Relaxed structures: Pd(001) on LaGaO3(010) (orthorhombic perovskite structure)

The metal film is strained to fit the substrate, and the learned potential PET-MAD placed it. DFT then relaxed the substrate's upper half and the film's two nearest planes, with the rest of the film rigid.

The interface (32 Ga, 32 La, 96 O and 64 Pd atoms), relaxed in r2SCAN+rVV10:
224
Lattice="0 5.481 0 -22.0302 0 0 0 0 34.4823" pbc="T T F"
O -19.149 4.64 5.5
O -13.642 4.64 5.5
O -8.134 4.64 5.5
O -2.627 4.64 5.5
Ga -19.579 3.01 5.793
Ga -14.071 3.01 5.793
Ga -8.564 3.01 5.793
Ga -3.056 3.01 5.793
O -20.827 1.822 6.017
O -15.32 1.822 6.017
O -9.812 1.822 6.017
O -4.305 1.822 6.017
La -19.288 0.199 7.557
La -13.78 0.199 7.557
La -8.273 0.199 7.557
La -2.765 0.199 7.557
O -18.839 2.702 7.572
O -13.331 2.702 7.572
O -7.824 2.702 7.572
O -2.316 2.702 7.572
O -16.887 5.332 7.71
O -11.379 5.332 7.71
O -5.872 5.332 7.71
O -0.364 5.332 7.71
La -16.528 2.88 7.788
La -11.02 2.88 7.788
La -5.513 2.88 7.788
La -0.005 2.88 7.788
O -20.422 4.293 9.303
O -14.915 4.293 9.303
O -9.407 4.293 9.303
O -3.9 4.293 9.303
O -20.789 1.566 9.351
O -15.281 1.566 9.351
O -9.774 1.566 9.351
O -4.266 1.566 9.351
Ga -22.025 0.006 9.578
Ga -16.517 0.006 9.578
Ga -11.01 0.006 9.578
Ga -5.502 0.006 9.578
Ga -19.268 2.762 9.644
Ga -13.76 2.762 9.644
Ga -8.252 2.762 9.644
Ga -2.745 2.762 9.644
O -18.037 1.257 9.857
O -12.53 1.257 9.857
O -7.022 1.257 9.857
O -1.515 1.257 9.857
O -17.734 3.942 9.954
O -12.227 3.942 9.954
O -6.719 3.942 9.954
O -1.212 3.942 9.954
O -21.654 0.049 11.536
O -16.146 0.049 11.536
O -10.639 0.049 11.536
O -5.131 0.049 11.536
La -19.242 5.378 11.525
La -13.735 5.378 11.525
La -8.227 5.378 11.525
La -2.72 5.378 11.525
La -16.541 2.624 11.596
La -11.034 2.624 11.596
La -5.526 2.624 11.596
La -0.019 2.624 11.596
O -19.653 2.786 11.57
O -14.145 2.786 11.57
O -8.638 2.786 11.57
O -3.13 2.786 11.57
O -18.02 1.247 13.217
O -12.513 1.247 13.217
O -7.005 1.247 13.217
O -1.498 1.247 13.217
O -17.779 3.988 13.217
O -12.271 3.988 13.217
O -6.764 3.988 13.217
O -1.256 3.988 13.217
Ga -16.523 0 13.499
Ga -11.015 0 13.499
Ga -5.508 0 13.499
Ga 0 0 13.499
Ga -19.276 2.741 13.499
Ga -13.769 2.741 13.499
Ga -8.261 2.741 13.499
Ga -2.754 2.741 13.499
O -20.771 1.484 13.774
O -15.263 1.489 13.777
O -9.761 1.5 13.781
O -4.255 1.497 13.778
O -20.538 4.221 13.77
O -15.027 4.228 13.769
O -9.519 4.239 13.773
O -4.016 4.233 13.773
La -19.298 0.088 15.423
La -13.791 0.103 15.425
La -8.29 0.115 15.434
La -2.782 0.101 15.43
La -22.008 2.828 15.434
La -16.492 2.833 15.442
La -10.987 2.853 15.448
La -5.487 2.855 15.442
O -16.909 5.433 15.424
O -0.393 5.429 15.425
O -11.403 5.456 15.43
O -5.903 5.458 15.43
O -18.888 2.664 15.463
O -13.383 2.687 15.469
O -7.884 2.711 15.471
O -2.375 2.69 15.464
O -20.518 4.218 17.022
O -15.01 4.244 17.024
O -9.526 4.273 17.049
O -20.792 1.454 17.068
O -15.276 1.469 17.083
O -9.76 1.498 17.082
O -4.258 1.494 17.052
O -4.019 4.26 17.057
Ga -21.995 5.432 17.344
Ga -16.487 5.448 17.345
Ga -10.988 0.024 17.355
Ga -5.482 0.038 17.354
Ga -19.287 2.69 17.414
Ga -13.788 2.733 17.427
Ga -2.778 2.716 17.424
Ga -8.291 2.772 17.435
O -17.995 1.166 17.715
O -12.473 1.243 17.73
O -1.479 1.174 17.712
O -6.956 1.293 17.735
O -17.706 3.935 17.681
O -1.201 3.94 17.681
O -12.224 4.013 17.701
O -6.752 4.066 17.7
La -22.019 2.542 19.292
La -16.525 2.564 19.328
La -11.03 2.679 19.349
La -5.542 2.739 19.332
O -19.715 2.806 19.271
O -14.223 2.852 19.282
O -8.723 2.883 19.294
O -3.236 2.852 19.278
O -10.469 0.072 19.439
O -4.978 0.061 19.415
La -19.125 5.226 19.369
La -13.634 5.314 19.376
La -2.634 5.257 19.356
O -21.457 5.423 19.392
La -8.136 5.399 19.387
O -15.966 5.462 19.418
O -17.847 1.142 20.913
O -1.3 1.128 20.869
O -12.365 1.305 20.944
O -1.129 3.871 20.918
O -6.759 1.45 20.985
O -17.649 3.904 20.966
O -12.185 4.071 20.988
O -6.753 4.189 21.015
Ga -5.526 0.092 21.23
Ga -16.505 5.348 21.246
Ga 0.002 5.301 21.204
Ga -11.028 0.04 21.258
Pd -1.9 1.073 22.819
Pd -1.906 3.726 22.803
Pd -18.277 1.246 22.898
Pd -12.811 1.475 22.938
Pd -7.337 1.982 22.894
Pd -18.387 3.912 22.894
Pd -10.002 1.599 23.009
Pd -4.418 2.362 23.039
Pd -21.025 3.168 23.013
Pd -15.497 3.84 23.019
Pd -12.827 4.145 22.958
Pd -7.362 4.679 22.987
Pd -20.836 0.444 23.136
Pd -15.45 1.123 23.062
Pd -9.993 4.322 23.091
Pd -4.254 5.126 23.141
Pd -11.374 0.187 25
Pd -8.581 0.429 24.993
Pd -5.862 0.862 24.96
Pd -0.343 1.7 24.976
Pd -19.582 1.922 25.034
Pd -16.868 2.377 24.987
Pd -14.076 2.585 25.003
Pd -11.36 2.914 25.003
Pd -8.553 3.152 24.992
Pd -5.836 3.599 24.975
Pd -0.348 4.441 24.966
Pd -16.876 5.114 24.973
Pd -14.082 5.312 25.001
Pd -3.062 1.164 25.076
Pd -3.055 3.863 25.079
Pd -19.575 4.622 25.058
Pd -1.698 0.032 26.97
Pd -20.974 0.375 26.97
Pd -18.22 0.717 26.97
Pd -15.467 1.06 26.97
Pd -12.713 1.402 26.97
Pd -9.959 1.745 26.97
Pd -7.205 2.088 26.97
Pd -4.452 2.43 26.97
Pd -1.698 2.773 26.97
Pd -20.974 3.115 26.97
Pd -18.22 3.458 26.97
Pd -15.467 3.8 26.97
Pd -12.713 4.143 26.97
Pd -9.959 4.485 26.97
Pd -7.205 4.828 26.97
Pd -4.452 5.171 26.97
Pd -11.336 0.203 28.916
Pd -8.582 0.546 28.916
Pd -5.829 0.889 28.916
Pd -3.075 1.231 28.916
Pd -0.321 1.574 28.916
Pd -19.597 1.916 28.916
Pd -16.844 2.259 28.916
Pd -14.09 2.601 28.916
Pd -11.336 2.944 28.916
Pd -8.582 3.287 28.916
Pd -5.829 3.629 28.916
Pd -3.075 3.972 28.916
Pd -0.321 4.314 28.916
Pd -19.597 4.657 28.916
Pd -16.844 4.999 28.916
Pd -14.09 5.342 28.916

The substrate's slab alone (32 Ga, 32 La and 96 O atoms), relaxed in r2SCAN+rVV10:
160
Lattice="0 5.481 0 -22.0302 0 0 0 0 34.4823" pbc="T T F"
O -19.149 4.64 5.5
O -13.642 4.64 5.5
O -8.134 4.64 5.5
O -2.627 4.64 5.5
Ga -19.579 3.01 5.793
Ga -14.071 3.01 5.793
Ga -8.564 3.01 5.793
Ga -3.056 3.01 5.793
O -20.827 1.822 6.017
O -15.32 1.822 6.017
O -9.812 1.822 6.017
O -4.305 1.822 6.017
La -19.288 0.199 7.557
La -13.78 0.199 7.557
La -8.273 0.199 7.557
La -2.765 0.199 7.557
O -18.839 2.702 7.571
O -13.331 2.702 7.571
O -7.824 2.702 7.571
O -2.316 2.702 7.571
O -16.887 5.332 7.71
O -11.379 5.332 7.71
O -5.872 5.332 7.71
O -0.364 5.332 7.71
La -16.528 2.88 7.788
La -11.02 2.88 7.788
La -5.513 2.88 7.788
La -0.005 2.88 7.788
O -20.422 4.293 9.303
O -14.915 4.293 9.303
O -9.407 4.293 9.303
O -3.9 4.293 9.303
O -20.789 1.566 9.351
O -15.281 1.566 9.351
O -9.774 1.566 9.351
O -4.266 1.566 9.351
Ga -22.025 0.006 9.578
Ga -16.517 0.006 9.578
Ga -11.01 0.006 9.578
Ga -5.502 0.006 9.578
Ga -19.268 2.762 9.644
Ga -13.76 2.762 9.644
Ga -8.252 2.762 9.644
Ga -2.745 2.762 9.644
O -18.037 1.257 9.857
O -12.53 1.257 9.857
O -7.022 1.257 9.857
O -1.515 1.257 9.857
O -17.734 3.942 9.954
O -12.227 3.942 9.954
O -6.719 3.942 9.954
O -1.212 3.942 9.954
O -21.654 0.049 11.536
O -16.146 0.049 11.536
O -10.639 0.049 11.536
O -5.131 0.049 11.536
La -19.242 5.378 11.525
La -13.735 5.378 11.525
La -8.227 5.378 11.525
La -2.72 5.378 11.525
La -16.541 2.624 11.596
La -11.034 2.624 11.596
La -5.526 2.624 11.596
La -0.019 2.624 11.596
O -19.653 2.786 11.57
O -14.145 2.786 11.57
O -8.638 2.786 11.57
O -3.13 2.786 11.57
O -18.02 1.247 13.217
O -12.513 1.247 13.217
O -7.005 1.247 13.217
O -1.498 1.247 13.217
O -17.779 3.988 13.217
O -12.271 3.988 13.217
O -6.764 3.988 13.217
O -1.256 3.988 13.217
Ga -16.523 0 13.499
Ga -11.015 0 13.499
Ga -5.508 0 13.499
Ga 0 0 13.499
Ga -19.276 2.741 13.499
Ga -13.769 2.741 13.499
Ga -8.261 2.741 13.499
Ga -2.754 2.741 13.499
O -20.773 1.49 13.787
O -15.265 1.49 13.786
O -9.758 1.49 13.786
O -4.251 1.49 13.786
O -20.54 4.225 13.77
O -15.032 4.224 13.771
O -9.525 4.225 13.77
O -4.018 4.225 13.77
La -19.298 0.113 15.399
La -13.791 0.113 15.399
La -8.283 0.114 15.397
La -2.775 0.115 15.397
O -16.9 5.432 15.428
O -11.392 5.434 15.428
O -5.884 5.434 15.428
O -0.377 5.432 15.428
O -18.9 2.692 15.461
O -13.391 2.691 15.462
O -7.885 2.692 15.462
O -2.378 2.692 15.461
La -21.997 2.842 15.471
La -16.487 2.841 15.471
La -10.98 2.841 15.472
La -5.473 2.841 15.472
O -20.487 4.277 17.044
O -14.981 4.275 17.039
O -9.472 4.278 17.041
O -3.964 4.278 17.041
O -20.79 1.48 17.138
O -15.281 1.477 17.137
O -9.772 1.477 17.139
O -4.266 1.479 17.14
Ga -5.499 5.458 17.35
Ga -19.27 2.732 17.418
Ga -13.764 2.732 17.42
Ga -8.258 2.735 17.42
Ga -2.749 2.735 17.421
Ga -22.023 5.459 17.351
Ga -16.515 5.457 17.352
Ga -11.007 5.458 17.352
O -18.036 1.171 17.648
O -7.016 1.177 17.648
O -1.512 1.177 17.643
O -12.524 1.174 17.652
O -17.668 3.926 17.699
O -12.161 3.929 17.7
O -6.652 3.928 17.697
O -1.145 3.927 17.698
La -19.287 5.339 19.208
La -13.776 5.338 19.211
La -8.264 5.343 19.205
La -2.76 5.347 19.202
O -19.643 2.883 19.284
O -14.139 2.887 19.285
O -8.63 2.892 19.287
O -3.122 2.888 19.289
O -21.6 0.043 19.423
O -16.086 0.037 19.428
O -10.569 0.033 19.436
O -5.067 0.033 19.429
La -16.537 2.537 19.445
La -11.034 2.538 19.448
La -5.528 2.539 19.449
La -0.007 2.541 19.442
O -18.079 0.912 20.98
O -12.565 0.927 20.969
O -7.052 0.934 20.968
O -1.561 0.907 20.987
Ga -16.83 5.205 21.204
Ga -11.324 5.213 21.204
Ga -5.814 5.215 21.202
Ga -0.307 5.204 21.205
O -21.855 3.589 21.497
O -16.401 3.575 21.504
O -10.959 3.569 21.512
O -5.42 3.577 21.503

The substrate's slab alone (32 Ga, 32 La and 96 O atoms), relaxed in r2SCAN+rVV10:
160
Lattice="0 5.481 0 -22.0302 0 0 0 0 34.4823" pbc="T T F"
O -19.149 4.64 5.5
O -13.642 4.64 5.5
O -8.134 4.64 5.5
O -2.627 4.64 5.5
Ga -19.579 3.01 5.793
Ga -14.071 3.01 5.793
Ga -8.564 3.01 5.793
Ga -3.056 3.01 5.793
O -20.827 1.822 6.017
O -15.32 1.822 6.017
O -9.812 1.822 6.017
O -4.305 1.822 6.017
La -19.288 0.199 7.557
La -13.78 0.199 7.557
La -8.273 0.199 7.557
La -2.765 0.199 7.557
O -18.839 2.702 7.571
O -13.331 2.702 7.571
O -7.824 2.702 7.571
O -2.316 2.702 7.571
O -16.887 5.332 7.71
O -11.379 5.332 7.71
O -5.872 5.332 7.71
O -0.364 5.332 7.71
La -16.528 2.88 7.788
La -11.02 2.88 7.788
La -5.513 2.88 7.788
La -0.005 2.88 7.788
O -20.422 4.293 9.303
O -14.915 4.293 9.303
O -9.407 4.293 9.303
O -3.9 4.293 9.303
O -20.789 1.566 9.351
O -15.281 1.566 9.351
O -9.774 1.566 9.351
O -4.266 1.566 9.351
Ga -22.025 0.006 9.578
Ga -16.517 0.006 9.578
Ga -11.01 0.006 9.578
Ga -5.502 0.006 9.578
Ga -19.268 2.762 9.644
Ga -13.76 2.762 9.644
Ga -8.252 2.762 9.644
Ga -2.745 2.762 9.644
O -18.037 1.257 9.857
O -12.53 1.257 9.857
O -7.022 1.257 9.857
O -1.515 1.257 9.857
O -17.734 3.942 9.954
O -12.227 3.942 9.954
O -6.719 3.942 9.954
O -1.212 3.942 9.954
O -21.654 0.049 11.536
O -16.146 0.049 11.536
O -10.639 0.049 11.536
O -5.131 0.049 11.536
La -19.242 5.378 11.525
La -13.735 5.378 11.525
La -8.227 5.378 11.525
La -2.72 5.378 11.525
La -16.541 2.624 11.596
La -11.034 2.624 11.596
La -5.526 2.624 11.596
La -0.019 2.624 11.596
O -19.653 2.786 11.57
O -14.145 2.786 11.57
O -8.638 2.786 11.57
O -3.13 2.786 11.57
O -18.02 1.247 13.217
O -12.513 1.247 13.217
O -7.005 1.247 13.217
O -1.498 1.247 13.217
O -17.779 3.988 13.217
O -12.271 3.988 13.217
O -6.764 3.988 13.217
O -1.256 3.988 13.217
Ga -16.523 0 13.499
Ga -11.015 0 13.499
Ga -5.508 0 13.499
Ga 0 0 13.499
Ga -19.276 2.741 13.499
Ga -13.769 2.741 13.499
Ga -8.261 2.741 13.499
Ga -2.754 2.741 13.499
O -20.774 1.493 13.781
O -15.266 1.493 13.781
O -9.759 1.493 13.781
O -4.251 1.493 13.781
O -20.532 4.234 13.781
O -15.025 4.234 13.781
O -9.517 4.234 13.781
O -4.01 4.234 13.781
La -19.295 0.117 15.399
La -13.788 0.117 15.399
La -8.28 0.117 15.399
La -2.773 0.117 15.399
O -16.899 5.436 15.427
O -11.392 5.436 15.427
O -5.884 5.436 15.427
O -0.376 5.436 15.427
O -18.9 2.69 15.462
O -13.393 2.69 15.462
O -7.885 2.69 15.462
O -2.378 2.69 15.462
La -21.996 2.843 15.47
La -16.488 2.843 15.47
La -10.981 2.843 15.47
La -5.473 2.843 15.47
O -20.487 4.279 17.042
O -14.98 4.279 17.042
O -9.472 4.279 17.042
O -3.965 4.279 17.042
O -20.792 1.482 17.14
O -15.284 1.482 17.14
O -9.777 1.482 17.14
O -4.269 1.482 17.14
Ga -19.271 2.734 17.418
Ga -13.763 2.734 17.418
Ga -8.256 2.734 17.418
Ga -2.748 2.734 17.418
Ga -22.022 5.459 17.35
Ga -16.514 5.459 17.35
Ga -11.007 5.459 17.35
Ga -5.499 5.459 17.35
O -18.035 1.172 17.647
O -12.527 1.172 17.647
O -7.02 1.172 17.647
O -1.512 1.172 17.647
O -17.666 3.926 17.694
O -12.159 3.926 17.694
O -6.651 3.926 17.694
O -1.144 3.926 17.694
La -19.282 5.34 19.208
La -13.775 5.34 19.208
La -8.267 5.34 19.208
La -2.76 5.34 19.208
O -19.639 2.887 19.284
O -14.132 2.887 19.284
O -8.624 2.887 19.284
O -3.116 2.887 19.284
O -21.593 0.036 19.429
O -16.085 0.036 19.429
O -10.578 0.036 19.429
O -5.07 0.036 19.429
La -16.534 2.539 19.438
La -11.027 2.539 19.438
La -5.519 2.539 19.438
La -0.012 2.539 19.438
O -18.078 0.912 20.979
O -12.571 0.912 20.979
O -7.063 0.912 20.979
O -1.556 0.912 20.979
Ga -16.826 5.207 21.204
Ga -11.319 5.207 21.204
Ga -5.811 5.207 21.204
Ga -0.304 5.207 21.204
O -21.907 3.574 21.494
O -16.4 3.574 21.494
O -10.892 3.574 21.494
O -5.385 3.574 21.494

The strained film alone (64 Pd atoms), relaxed in r2SCAN+rVV10:
64
Lattice="0 5.481 0 -22.0302 0 0 0 0 34.4823" pbc="T T F"
Pd -1.44 0.186 23.441
Pd -20.717 0.529 23.441
Pd -17.963 0.872 23.441
Pd -15.209 1.214 23.441
Pd -12.456 1.557 23.441
Pd -9.702 1.899 23.441
Pd -6.948 2.242 23.441
Pd -4.194 2.584 23.441
Pd -1.44 2.927 23.441
Pd -20.717 3.27 23.441
Pd -17.963 3.612 23.441
Pd -15.209 3.955 23.441
Pd -12.456 4.297 23.441
Pd -9.702 4.64 23.441
Pd -6.948 4.982 23.441
Pd -4.194 5.325 23.441
Pd -13.831 0.016 25.389
Pd -11.078 0.359 25.389
Pd -8.324 0.701 25.389
Pd -5.57 1.044 25.389
Pd -2.816 1.386 25.389
Pd -0.063 1.729 25.389
Pd -19.339 2.071 25.389
Pd -16.585 2.414 25.389
Pd -13.831 2.757 25.389
Pd -11.078 3.099 25.389
Pd -8.324 3.442 25.389
Pd -5.57 3.784 25.389
Pd -2.816 4.127 25.389
Pd -0.063 4.469 25.389
Pd -19.339 4.812 25.389
Pd -16.585 5.154 25.389
Pd -1.437 0.19 27.328
Pd -20.714 0.532 27.328
Pd -17.96 0.875 27.328
Pd -15.206 1.217 27.328
Pd -12.452 1.56 27.328
Pd -9.698 1.902 27.328
Pd -6.945 2.245 27.328
Pd -4.191 2.588 27.328
Pd -1.437 2.93 27.328
Pd -20.714 3.273 27.328
Pd -17.96 3.615 27.328
Pd -15.206 3.958 27.328
Pd -12.452 4.3 27.328
Pd -9.698 4.643 27.328
Pd -6.945 4.986 27.328
Pd -4.191 5.328 27.328
Pd -13.829 0.018 29.274
Pd -11.075 0.361 29.274
Pd -8.322 0.703 29.274
Pd -5.568 1.046 29.274
Pd -2.814 1.389 29.274
Pd -0.06 1.731 29.274
Pd -19.337 2.074 29.274
Pd -16.583 2.416 29.274
Pd -13.829 2.759 29.274
Pd -11.075 3.101 29.274
Pd -8.322 3.444 29.274
Pd -5.568 3.787 29.274
Pd -2.814 4.129 29.274
Pd -0.06 4.472 29.274
Pd -19.337 4.814 29.274
Pd -16.583 5.157 29.274
